Relaxed crystal structures

LaSbO4 (P21/c), relaxed in r2SCAN+rVV10:
{"group": "P2_1/c", "cell": {"a": 5.382, "b": 5.055, "c": 13.521, "beta": 108.56}, "sites": [["La", "4e", 0.152, 0.1863, 0.1631], ["Sb", "4e", 0.415, 0.2482, 0.4302], ["O", "4e", 0.0795, 0.127, 0.3354], ["O", "4e", 0.2558, 0.5637, 0.4769], ["O", "4e", 0.3681, 0.073, 0.5583], ["O", "4e", 0.4825, 0.0998, 0.8105]]}

ScSbO4 (Pbcn), relaxed in r2SCAN+rVV10:
{"group": "Pbcn", "cell": {"a": 4.669, "b": 12.093, "c": 5.04}, "sites": [["Sc", "4c", 0, 0.1755, 0.25], ["Sb", "4c", 0, 0.4283, 0.25], ["O", "8d", 0.2273, 0.3128, 0.0875], ["O", "8d", 0.2321, 0.4491, 0.5771]]}

PbWO4 (P21/c), relaxed in r2SCAN+rVV10:
{"group": "P2_1/c", "cell": {"a": 5.555, "b": 4.941, "c": 13.533, "beta": 107.17}, "sites": [["Pb", "4e", 0.1647, 0.1911, 0.1508], ["W", "4e", 0.3868, 0.2496, 0.4225], ["O", "4e", 0.0866, 0.1153, 0.3545], ["O", "4e", 0.2717, 0.5437, 0.485], ["O", "4e", 0.3951, 0.0565, 0.5638], ["O", "4e", 0.4526, 0.1022, 0.812]]}

LaAsO4 (P21/c), relaxed in r2SCAN+rVV10:
{"group": "P2_1/c", "cell": {"a": 5.349, "b": 4.718, "c": 12.929, "beta": 108.85}, "sites": [["La", "4e", 0.1511, 0.1572, 0.1609], ["As", "4e", 0.4084, 0.2457, 0.4337], ["O", "4e", 0.0868, 0.1285, 0.3504], ["O", "4e", 0.2707, 0.5588, 0.4816], ["O", "4e", 0.3936, 0.0686, 0.5628], ["O", "4e", 0.4576, 0.1081, 0.8166]]}

LaBiO4 (P21/c), relaxed in r2SCAN+rVV10:
{"group": "P2_1/c", "cell": {"a": 5.422, "b": 5.276, "c": 13.849, "beta": 108.22}, "sites": [["La", "4e", 0.1498, 0.1988, 0.1619], ["Bi", "4e", 0.4166, 0.2483, 0.4263], ["O", "4e", 0.0758, 0.114, 0.3262], ["O", "4e", 0.2424, 0.563, 0.4751], ["O", "4e", 0.3487, 0.0734, 0.5562], ["O", "4e", 0.4872, 0.0864, 0.8046]]}

SrWO4 (P21/c), relaxed in r2SCAN+rVV10:
{"group": "P2_1/c", "cell": {"a": 5.568, "b": 4.959, "c": 13.4, "beta": 108.99}, "sites": [["Sr", "4e", 0.1438, 0.1913, 0.1496], ["W", "4e", 0.4029, 0.2478, 0.4188], ["O", "4e", 0.1015, 0.1153, 0.3383], ["O", "4e", 0.2692, 0.5394, 0.477], ["O", "4e", 0.3744, 0.0466, 0.557], ["O", "4e", 0.4783, 0.1018, 0.8122]]}

BiSbO4 (P21/c), relaxed in r2SCAN+rVV10:
{"group": "P2_1/c", "cell": {"a": 5.241, "b": 5.088, "c": 13.285, "beta": 107.81}, "sites": [["Bi", "4e", 0.163, 0.2238, 0.1694], ["Sb", "4e", 0.4118, 0.2537, 0.431], ["O", "4e", 0.0796, 0.1119, 0.3341], ["O", "4e", 0.2539, 0.5645, 0.4796], ["O", "4e", 0.3648, 0.0664, 0.5602], ["O", "4e", 0.4662, 0.089, 0.8046]]}
